Relaxed crystal structures

SnSe (Pnma), relaxed in vdW-DF-cx:
{"group": "Pnma", "cell": {"a": 8.208, "b": 4.144, "c": 6.121}, "sites": [["Sn", "4c", 0.3972, 0.25, 0.8137], ["Se", "4c", 0.3354, 0.25, 0.368]]}

SnSe (P-3m1), relaxed in vdW-DF-cx:
{"group": "P-3m1", "cell": {"a": 3.874, "c": 8.869}, "sites": [["Sn", "2d", "1/3", "2/3", 0.1575], ["Se", "2d", "2/3", "1/3", 0.3344]]}

SnSe (Fm-3m), relaxed in vdW-DF-cx:
{"group": "Fm-3m", "cell": {"a": 5.979}, "sites": [["Sn", "4a", 0, 0, 0], ["Se", "4b", 0.5, 0.5, 0.5]]}

SnSe (P4/nmm), relaxed in vdW-DF-cx:
{"group": "P4/nmm", "origin": 1, "cell": {"a": 5.115, "c": 4.082}, "sites": [["Sn", "2c", 0, 0.5, 0.3196], ["Se", "2a", 0, 0, 0]]}

SnSe (P3m1), relaxed in vdW-DF-cx:
{"group": "P3m1", "cell": {"a": 3.924, "c": 4.252}, "sites": [["Sn", "1b", "1/3", "2/3", 0.392], ["Se", "1a", 0, 0, 0.0117]]}

SnSe (Cmc21), relaxed in vdW-DF-cx:
{"group": "Cmc2_1", "cell": {"a": 4.214, "b": 11.543, "c": 4.288}, "sites": [["Sn", "4a", 0, 0.1212, 0.32], ["Se", "4a", 0, 0.3576, 0.2694]]}
